Relaxed structures from a DFT study of the reaction H* + H* → H2(g) (recombinative desorption) at the two atoms of one dimer (Ge-H and Sn-H) on otherwise Cl-covered Ge(001)-2×1

They can include metastable forms and reference structures, such as a clean host or a free molecule. Learned potentials proposed many of the starting structures, and made any amorphous part.

A slab (Cl14Ge111H34Sn), relaxed in r2SCAN+rVV10 with the first 64 atoms held:
160
Lattice="16.001 0 0 0 16.001 0 0 0 25" pbc="T T F"
H 2 0.829 6
H 6 0.829 6
H 10.001 0.829 6
H 14.001 0.829 6
H 2 3.171 6
H 6 3.171 6
H 10.001 3.171 6
H 14.001 3.171 6
H 2 4.829 6
H 6 4.829 6
H 10.001 4.829 6
H 14.001 4.829 6
H 2 7.171 6
H 6 7.171 6
H 10.001 7.171 6
H 14.001 7.171 6
H 2 8.83 6
H 6 8.83 6
H 10.001 8.83 6
H 14.001 8.83 6
H 2 11.172 6
H 6 11.172 6
H 10.001 11.172 6
H 14.001 11.172 6
H 2 12.83 6
H 6 12.83 6
H 10.001 12.83 6
H 14.001 12.83 6
H 2 15.172 6
H 6 15.172 6
H 10.001 15.172 6
H 14.001 15.172 6
Ge 2 2 7
Ge 6 2 7
Ge 10.001 2 7
Ge 14.001 2 7
Ge 2 6 7
Ge 6 6 7
Ge 10.001 6 7
Ge 14.001 6 7
Ge 2 10.001 7
Ge 6 10.001 7
Ge 10.001 10.001 7
Ge 14.001 10.001 7
Ge 2 14.001 7
Ge 6 14.001 7
Ge 10.001 14.001 7
Ge 14.001 14.001 7
Ge 0 2 8.414
Ge 4 2 8.414
Ge 8.001 2 8.414
Ge 12.001 2 8.414
Ge 0 6 8.414
Ge 4 6 8.414
Ge 8.001 6 8.414
Ge 12.001 6 8.414
Ge 0 10.001 8.414
Ge 4 10.001 8.414
Ge 8.001 10.001 8.414
Ge 12.001 10.001 8.414
Ge 0 14.001 8.414
Ge 4 14.001 8.414
Ge 8.001 14.001 8.414
Ge 12.001 14.001 8.414
Ge 4.027 0 9.822
Ge 7.972 0 9.821
Ge 12.026 0 9.823
Ge 15.974 0 9.821
Ge 4.029 4 9.823
Ge 7.976 4.001 9.824
Ge 12.023 4 9.825
Ge 15.973 4 9.822
Ge 4.03 8 9.821
Ge 7.976 8.001 9.823
Ge 12.03 8 9.82
Ge 15.972 8.001 9.823
Ge 4.029 12.001 9.823
Ge 7.976 12.001 9.824
Ge 12.022 12 9.825
Ge 15.973 12.002 9.822
Ge 2 0 11.159
Ge 9.997 0 11.16
Ge 2 3.999 11.157
Ge 9.998 4.009 11.172
Ge 2.001 8.001 11.155
Ge 10.006 8 11.159
Ge 2 12.002 11.157
Ge 9.998 11.992 11.172
Ge 5.999 0 11.308
Ge 14.002 0 11.306
Ge 6.002 4.002 11.309
Ge 13.999 3.999 11.306
Ge 6 8.001 11.307
Ge 13.999 8 11.311
Ge 6.003 11.999 11.309
Ge 13.999 12.001 11.306
Ge 1.999 2 12.535
Ge 9.997 2 12.539
Ge 2.002 6 12.53
Ge 10.006 6.013 12.547
Ge 2.003 10.001 12.53
Ge 10.006 9.987 12.547
Ge 1.999 14.001 12.535
Ge 9.997 14.001 12.538
Ge 6 2 12.763
Ge 14.001 1.998 12.763
Ge 6.01 6.002 12.765
Ge 13.997 5.996 12.763
Ge 6.01 9.999 12.765
Ge 13.997 10.005 12.763
Ge 5.999 14.001 12.763
Ge 14 14.003 12.763
Ge 0.088 1.999 14.078
Ge 3.911 1.999 14.076
Ge 8.084 2.002 14.083
Ge 11.913 1.981 14.078
Ge 0.089 5.997 14.069
Ge 3.914 5.999 14.072
Ge 8.097 6.039 14.083
Ge 11.917 5.982 14.083
Ge 0.089 10.003 14.069
Ge 3.914 10.002 14.072
Ge 8.097 9.962 14.083
Ge 11.917 10.019 14.083
Ge 0.088 14 14.078
Ge 3.91 14.001 14.077
Ge 8.084 14 14.083
Ge 11.912 14.02 14.078
Ge 0.739 -0.001 15.333
Ge 3.26 0 15.333
Ge 8.734 0 15.339
Ge 11.255 0 15.339
Ge 0.74 4 15.33
Ge 3.262 4.001 15.329
Ge 8.738 4.017 15.311
Ge 11.259 3.981 15.303
Ge 0.735 7.999 15.321
Ge 3.26 8.001 15.325
Ge 0.74 11.999 15.33
Ge 3.262 12 15.33
Ge 8.738 11.984 15.311
Ge 11.259 12.021 15.303
Ge 8.608 8.001 15.447
Sn 11.274 8 15.619
H 7.881 8.001 16.793
H 11.918 8 17.199
Cl 8.026 4.071 17.349
Cl 11.981 4.061 17.337
Cl 4.024 8.001 17.342
Cl 15.953 7.999 17.331
Cl 8.025 11.93 17.347
Cl 11.982 11.941 17.337
Cl 0 0 17.353
Cl 3.999 0 17.353
Cl 8 0 17.362
Cl 11.995 0 17.36
Cl 0.005 4.006 17.353
Cl 3.998 4.003 17.352
Cl 0.005 11.995 17.353
Cl 3.997 12.001 17.353

A slab (Cl14Ge111H32Sn), relaxed in r2SCAN+rVV10 with the first 64 atoms held:
158
Lattice="16.001 0 0 0 16.001 0 0 0 25" pbc="T T F"
H 2 0.829 6
H 6 0.829 6
H 10.001 0.829 6
H 14.001 0.829 6
H 2 3.171 6
H 6 3.171 6
H 10.001 3.171 6
H 14.001 3.171 6
H 2 4.829 6
H 6 4.829 6
H 10.001 4.829 6
H 14.001 4.829 6
H 2 7.171 6
H 6 7.171 6
H 10.001 7.171 6
H 14.001 7.171 6
H 2 8.83 6
H 6 8.83 6
H 10.001 8.83 6
H 14.001 8.83 6
H 2 11.172 6
H 6 11.172 6
H 10.001 11.172 6
H 14.001 11.172 6
H 2 12.83 6
H 6 12.83 6
H 10.001 12.83 6
H 14.001 12.83 6
H 2 15.172 6
H 6 15.172 6
H 10.001 15.172 6
H 14.001 15.172 6
Ge 2 2 7
Ge 6 2 7
Ge 10.001 2 7
Ge 14.001 2 7
Ge 2 6 7
Ge 6 6 7
Ge 10.001 6 7
Ge 14.001 6 7
Ge 2 10.001 7
Ge 6 10.001 7
Ge 10.001 10.001 7
Ge 14.001 10.001 7
Ge 2 14.001 7
Ge 6 14.001 7
Ge 10.001 14.001 7
Ge 14.001 14.001 7
Ge 0 2 8.414
Ge 4 2 8.414
Ge 8.001 2 8.414
Ge 12.001 2 8.414
Ge 0 6 8.414
Ge 4 6 8.414
Ge 8.001 6 8.414
Ge 12.001 6 8.414
Ge 0 10.001 8.414
Ge 4 10.001 8.414
Ge 8.001 10.001 8.414
Ge 12.001 10.001 8.414
Ge 0 14.001 8.414
Ge 4 14.001 8.414
Ge 8.001 14.001 8.414
Ge 12.001 14.001 8.414
Ge 4.029 0 9.823
Ge 7.975 0 9.822
Ge 12.03 0 9.823
Ge 15.975 0 9.819
Ge 4.027 4 9.821
Ge 7.978 4.002 9.827
Ge 12.023 4.003 9.828
Ge 15.967 4 9.823
Ge 4.025 8 9.818
Ge 7.978 8.001 9.819
Ge 12.039 8 9.821
Ge 15.968 8.001 9.821
Ge 4.026 12.001 9.821
Ge 7.978 11.999 9.828
Ge 12.023 11.998 9.829
Ge 15.967 12.001 9.823
Ge 2 0 11.158
Ge 10.002 0 11.159
Ge 1.998 3.998 11.154
Ge 9.998 4.011 11.183
Ge 1.998 8.001 11.152
Ge 10.007 8 11.151
Ge 1.998 12.003 11.154
Ge 9.998 11.989 11.183
Ge 6.003 0 11.309
Ge 14.006 0 11.305
Ge 6.001 3.997 11.306
Ge 13.997 4.007 11.313
Ge 6 8 11.295
Ge 14.006 8 11.319
Ge 6.001 12.004 11.306
Ge 13.997 11.994 11.313
Ge 1.999 2 12.533
Ge 10.004 1.997 12.54
Ge 2 6 12.525
Ge 2 10.001 12.525
Ge 1.999 14.001 12.533
Ge 10.004 14.004 12.54
Ge 10.047 6.032 12.562
Ge 10.048 9.968 12.563
Ge 5.994 6.006 12.75
Ge 5.994 9.995 12.749
Ge 6.003 2 12.767
Ge 14.001 1.998 12.759
Ge 13.971 5.999 12.777
Ge 13.972 10.002 12.776
Ge 6.002 14.001 12.766
Ge 14.001 14.003 12.758
Ge 0.088 2 14.075
Ge 3.911 1.999 14.075
Ge 8.091 2.002 14.084
Ge 11.92 1.992 14.08
Ge 0.081 5.997 14.056
Ge 3.908 6 14.071
Ge 8.071 6.008 14.085
Ge 0.082 10.003 14.055
Ge 3.908 10.002 14.071
Ge 8.071 9.991 14.085
Ge 0.088 14 14.075
Ge 3.911 14.002 14.075
Ge 8.09 13.998 14.084
Ge 11.92 14.01 14.08
Ge 11.921 6.121 14.154
Ge 11.922 9.881 14.154
Ge 9.029 7.999 15.098
Ge 0.739 -0.001 15.33
Ge 3.26 0 15.331
Ge 8.744 -0.001 15.34
Ge 11.267 0.001 15.339
Ge 0.738 4.006 15.323
Ge 3.258 4 15.327
Ge 8.79 4.006 15.31
Ge 11.311 4.032 15.274
Ge 0.727 8 15.307
Ge 3.253 8.001 15.324
Ge 0.738 11.994 15.323
Ge 3.259 12.002 15.327
Ge 8.79 11.994 15.31
Ge 11.311 11.97 15.274
Sn 11.604 8.001 16.11
Cl 0.001 4.012 17.346
Cl 4.001 4.004 17.347
Cl 11.995 4.048 17.328
Cl 8.052 4.071 17.338
Cl 4.018 8.001 17.341
Cl 15.924 8 17.311
Cl 8.053 11.93 17.338
Cl 0.001 11.988 17.345
Cl 4.001 11.998 17.347
Cl 11.996 11.954 17.327
Cl 0.003 -0.001 17.352
Cl 4.001 0.001 17.351
Cl 8.007 0 17.362
Cl 12.001 0.001 17.361

A slab (Cl14Ge111H32Sn), relaxed in r2SCAN+rVV10 with the first 64 atoms held:
158
Lattice="16.001 0 0 0 16.001 0 0 0 25" pbc="T T F"
H 2 0.829 6
H 6 0.829 6
H 10.001 0.829 6
H 14.001 0.829 6
H 2 3.171 6
H 6 3.171 6
H 10.001 3.171 6
H 14.001 3.171 6
H 2 4.829 6
H 6 4.829 6
H 10.001 4.829 6
H 14.001 4.829 6
H 2 7.171 6
H 6 7.171 6
H 10.001 7.171 6
H 14.001 7.171 6
H 2 8.83 6
H 6 8.83 6
H 10.001 8.83 6
H 14.001 8.83 6
H 2 11.172 6
H 6 11.172 6
H 10.001 11.172 6
H 14.001 11.172 6
H 2 12.83 6
H 6 12.83 6
H 10.001 12.83 6
H 14.001 12.83 6
H 2 15.172 6
H 6 15.172 6
H 10.001 15.172 6
H 14.001 15.172 6
Ge 2 2 7
Ge 6 2 7
Ge 10.001 2 7
Ge 14.001 2 7
Ge 2 6 7
Ge 6 6 7
Ge 10.001 6 7
Ge 14.001 6 7
Ge 2 10.001 7
Ge 6 10.001 7
Ge 10.001 10.001 7
Ge 14.001 10.001 7
Ge 2 14.001 7
Ge 6 14.001 7
Ge 10.001 14.001 7
Ge 14.001 14.001 7
Ge 0 2 8.414
Ge 4 2 8.414
Ge 8.001 2 8.414
Ge 12.001 2 8.414
Ge 0 6 8.414
Ge 4 6 8.414
Ge 8.001 6 8.414
Ge 12.001 6 8.414
Ge 0 10.001 8.414
Ge 4 10.001 8.414
Ge 8.001 10.001 8.414
Ge 12.001 10.001 8.414
Ge 0 14.001 8.414
Ge 4 14.001 8.414
Ge 8.001 14.001 8.414
Ge 12.001 14.001 8.414
Ge 4.026 0 9.821
Ge 7.969 0 9.821
Ge 12.025 0 9.824
Ge 15.972 0 9.822
Ge 4.034 4.001 9.824
Ge 7.974 4.002 9.826
Ge 12.022 4.002 9.828
Ge 15.976 3.999 9.821
Ge 4.032 8 9.819
Ge 7.969 8.001 9.825
Ge 12.026 8 9.817
Ge 15.976 8.001 9.821
Ge 4.034 12 9.824
Ge 7.974 12 9.826
Ge 12.022 11.999 9.828
Ge 15.976 12.002 9.821
Ge 1.999 0 11.158
Ge 9.994 0 11.159
Ge 2.003 3.998 11.155
Ge 9.997 4.004 11.177
Ge 2.004 8 11.154
Ge 10.004 8.001 11.155
Ge 2.003 12.003 11.155
Ge 9.997 11.998 11.176
Ge 5.996 0 11.306
Ge 13.999 0 11.308
Ge 6.004 4.008 11.317
Ge 14.001 3.994 11.304
Ge 5.995 8.001 11.314
Ge 13.998 8.001 11.3
Ge 6.005 11.993 11.317
Ge 14.001 12.007 11.304
Ge 1.999 2 12.534
Ge 9.993 1.995 12.542
Ge 2.006 6 12.528
Ge 2.007 10.001 12.528
Ge 2 14.001 12.534
Ge 9.993 14.006 12.542
Ge 9.972 6.02 12.555
Ge 9.972 9.983 12.554
Ge 14.013 6 12.749
Ge 14.013 10.001 12.75
Ge 6 1.999 12.761
Ge 13.999 1.998 12.767
Ge 6.032 6.007 12.778
Ge 6.033 9.994 12.779
Ge 6 14.002 12.761
Ge 13.999 14.003 12.767
Ge 0.089 1.999 14.077
Ge 3.911 2 14.075
Ge 8.079 2.008 14.086
Ge 11.908 1.981 14.08
Ge 11.938 5.94 14.074
Ge 0.096 5.997 14.07
Ge 3.922 6.001 14.064
Ge 8.092 6.152 14.15
Ge 8.093 9.848 14.149
Ge 0.096 10.003 14.07
Ge 3.922 10 14.064
Ge 11.937 10.062 14.073
Ge 0.089 14.001 14.077
Ge 3.911 14.001 14.075
Ge 8.079 13.992 14.085
Ge 11.908 14.021 14.08
Ge 0.741 -0.001 15.333
Ge 3.262 0 15.331
Ge 8.725 -0.001 15.341
Ge 11.247 0 15.341
Ge 0.744 3.999 15.329
Ge 3.265 4.006 15.325
Ge 11.217 3.968 15.306
Ge 8.696 4.054 15.29
Ge 0.74 8 15.321
Ge 3.265 8.001 15.319
Sn 10.848 8.001 15.262
Ge 8.696 11.946 15.29
Ge 0.744 12.001 15.329
Ge 3.265 11.996 15.325
Ge 11.217 12.033 15.306
Ge 8.197 8 15.899
Cl 0.003 4.006 17.349
Cl 4.002 4.006 17.347
Cl 8.016 4.051 17.341
Cl 11.964 4.067 17.331
Cl 4.031 8.001 17.335
Cl 15.958 8 17.332
Cl 8.017 11.949 17.342
Cl 11.964 11.935 17.331
Cl 0.003 11.994 17.349
Cl 4.002 11.997 17.347
Cl 0.001 -0.001 17.353
Cl 3.999 0.001 17.352
Cl 7.995 -0.001 17.364
Cl 11.991 0 17.36
